Relaxed structures from a DFT study of CH3C(O)NCH2 adsorbed on Cu(111)

They can include metastable forms and reference structures, such as a clean host or a free molecule. Learned potentials proposed many of the starting structures, and made any amorphous part.

A slab (C3Cu64H5NO), relaxed in rev-vdW-DF2 with the first 32 atoms held:
74
Lattice="10.2041 0 0 -5.102 8.837 0 0 0 25" pbc="T T F"
Cu 1.276 0.736 6
Cu 3.826 0.736 6
Cu 6.378 0.736 6
Cu 8.929 0.736 6
Cu 0 2.946 6
Cu 2.551 2.946 6
Cu 5.102 2.946 6
Cu 7.653 2.946 6
Cu -1.276 5.155 6
Cu 1.275 5.155 6
Cu 3.826 5.155 6
Cu 6.378 5.155 6
Cu -2.551 7.364 6
Cu 0 7.364 6
Cu 2.551 7.364 6
Cu 5.102 7.364 6
Cu 0 0 8.083
Cu 2.551 0 8.083
Cu 5.102 0 8.083
Cu 7.653 0 8.083
Cu -1.276 2.209 8.083
Cu 1.275 2.209 8.083
Cu 3.826 2.209 8.083
Cu 6.378 2.209 8.083
Cu -2.551 4.418 8.083
Cu 0 4.418 8.083
Cu 2.551 4.418 8.083
Cu 5.102 4.418 8.083
Cu -3.827 6.628 8.083
Cu -1.276 6.628 8.083
Cu 1.276 6.628 8.083
Cu 3.826 6.628 8.083
Cu -0.03 1.49 10.146
Cu 2.53 1.492 10.144
Cu 1.247 3.698 10.138
Cu -0.027 5.904 10.132
Cu 2.521 5.905 10.136
Cu -3.852 8.121 10.146
Cu -1.293 8.115 10.136
Cu 3.789 8.119 10.134
Cu 5.096 1.491 10.174
Cu 7.606 1.492 10.166
Cu -1.324 3.688 10.166
Cu 3.822 3.684 10.167
Cu 6.349 3.714 10.171
Cu -2.593 5.904 10.174
Cu 5.091 5.901 10.171
Cu 1.244 8.131 10.156
Cu 3.781 0.745 12.182
Cu 8.909 0.75 12.184
Cu 1.243 0.774 12.214
Cu -0.029 2.966 12.203
Cu 2.514 2.967 12.203
Cu 5.055 2.987 12.241
Cu 7.632 2.998 12.225
Cu -1.28 5.188 12.192
Cu 1.241 5.165 12.208
Cu 3.766 5.186 12.19
Cu -2.573 7.428 12.191
Cu -0.046 7.35 12.193
Cu 2.529 7.352 12.196
Cu 5.057 7.427 12.19
Cu 6.35 0.637 12.311
Cu 6.346 5.277 12.308
N 6.343 2.803 13.825
C 6.364 1.396 14.18
O 6.358 5.022 14.331
H 5.461 1.065 14.715
H 7.274 1.095 14.722
C 6.371 3.82 14.719
C 6.419 3.512 16.187
H 7.33 2.939 16.421
H 5.562 2.882 16.471
H 6.408 4.442 16.763

A slab (C3Cu64H5NO), relaxed in rev-vdW-DF2 with the first 32 atoms held:
74
Lattice="10.2041 0 0 -5.102 8.837 0 0 0 25" pbc="T T F"
Cu 1.276 0.736 6
Cu 3.826 0.736 6
Cu 6.378 0.736 6
Cu 8.929 0.736 6
Cu 0 2.946 6
Cu 2.551 2.946 6
Cu 5.102 2.946 6
Cu 7.653 2.946 6
Cu -1.276 5.155 6
Cu 1.275 5.155 6
Cu 3.826 5.155 6
Cu 6.378 5.155 6
Cu -2.551 7.364 6
Cu 0 7.364 6
Cu 2.551 7.364 6
Cu 5.102 7.364 6
Cu 0 0 8.083
Cu 2.551 0 8.083
Cu 5.102 0 8.083
Cu 7.653 0 8.083
Cu -1.276 2.209 8.083
Cu 1.275 2.209 8.083
Cu 3.826 2.209 8.083
Cu 6.378 2.209 8.083
Cu -2.551 4.418 8.083
Cu 0 4.418 8.083
Cu 2.551 4.418 8.083
Cu 5.102 4.418 8.083
Cu -3.827 6.628 8.083
Cu -1.276 6.628 8.083
Cu 1.276 6.628 8.083
Cu 3.826 6.628 8.083
Cu -0.034 1.492 10.137
Cu 2.521 1.492 10.142
Cu 7.621 1.487 10.139
Cu -1.303 3.705 10.135
Cu -2.58 5.907 10.125
Cu -0.032 5.912 10.133
Cu -3.859 8.11 10.137
Cu 1.238 8.112 10.133
Cu 3.792 8.113 10.143
Cu 5.066 1.5 10.166
Cu 1.268 3.688 10.159
Cu 3.811 3.704 10.213
Cu 6.33 3.686 10.163
Cu 2.532 5.894 10.168
Cu 5.05 5.897 10.172
Cu -1.313 8.138 10.16
Cu 1.199 0.739 12.17
Cu 6.37 0.723 12.186
Cu 3.751 0.758 12.232
Cu 8.893 0.757 12.207
Cu -0.044 2.965 12.198
Cu 7.656 2.961 12.183
Cu -1.311 5.181 12.198
Cu 1.201 5.176 12.184
Cu 6.369 5.187 12.156
Cu -2.598 7.378 12.191
Cu -0.051 7.392 12.196
Cu 2.495 7.407 12.194
Cu 5.064 7.403 12.195
Cu 2.501 2.931 12.256
Cu 5.158 2.923 12.289
Cu 3.741 5.231 12.3
C 3.553 2.24 14.048
H 3.552 1.173 14.331
N 4.789 2.84 14.326
O 3.822 4.968 14.317
H 2.655 2.756 14.447
C 4.803 4.181 14.561
H 6.32 5.693 14.832
H 6.852 4.013 15.235
C 6.018 4.725 15.261
H 5.742 4.911 16.313

A slab (C3Cu64H5NO), relaxed in rev-vdW-DF2 with the first 32 atoms held:
74
Lattice="10.2041 0 0 -5.102 8.837 0 0 0 25" pbc="T T F"
Cu 1.276 0.736 6
Cu 3.826 0.736 6
Cu 6.378 0.736 6
Cu 8.929 0.736 6
Cu 0 2.946 6
Cu 2.551 2.946 6
Cu 5.102 2.946 6
Cu 7.653 2.946 6
Cu -1.276 5.155 6
Cu 1.275 5.155 6
Cu 3.826 5.155 6
Cu 6.378 5.155 6
Cu -2.551 7.364 6
Cu 0 7.364 6
Cu 2.551 7.364 6
Cu 5.102 7.364 6
Cu 0 0 8.083
Cu 2.551 0 8.083
Cu 5.102 0 8.083
Cu 7.653 0 8.083
Cu -1.276 2.209 8.083
Cu 1.275 2.209 8.083
Cu 3.826 2.209 8.083
Cu 6.378 2.209 8.083
Cu -2.551 4.418 8.083
Cu 0 4.418 8.083
Cu 2.551 4.418 8.083
Cu 5.102 4.418 8.083
Cu -3.827 6.628 8.083
Cu -1.276 6.628 8.083
Cu 1.276 6.628 8.083
Cu 3.826 6.628 8.083
Cu -0.031 1.488 10.138
Cu 5.071 1.489 10.144
Cu 7.621 1.49 10.147
Cu -1.308 3.702 10.137
Cu 6.347 3.702 10.142
Cu -2.581 5.911 10.139
Cu 5.073 5.909 10.136
Cu -3.856 8.117 10.139
Cu -1.314 8.118 10.127
Cu 1.245 8.117 10.137
Cu 3.798 8.115 10.141
Cu 2.515 1.512 10.172
Cu 1.253 3.71 10.196
Cu 3.78 3.692 10.167
Cu -0.012 5.892 10.176
Cu 2.499 5.897 10.176
Cu 1.221 0.735 12.189
Cu 3.798 0.74 12.189
Cu 6.342 0.758 12.212
Cu 8.884 0.752 12.213
Cu -0.083 2.942 12.166
Cu 5.09 2.962 12.192
Cu 7.609 2.965 12.213
Cu -1.339 5.173 12.192
Cu 3.825 5.195 12.171
Cu 6.344 5.179 12.209
Cu -2.59 7.384 12.204
Cu -0.053 7.413 12.163
Cu 2.518 7.409 12.187
Cu 5.066 7.386 12.208
Cu 2.526 2.953 12.29
Cu 1.235 5.186 12.347
O 2.388 3.079 14.306
N 1.274 5.077 14.401
H 0.318 6.901 14.618
C 1.85 3.968 15.007
C 0.793 6.06 15.129
H 0.864 6.073 16.22
C 1.822 3.797 16.498
H 2.267 2.829 16.747
H 0.79 3.837 16.88
H 2.393 4.594 17.001
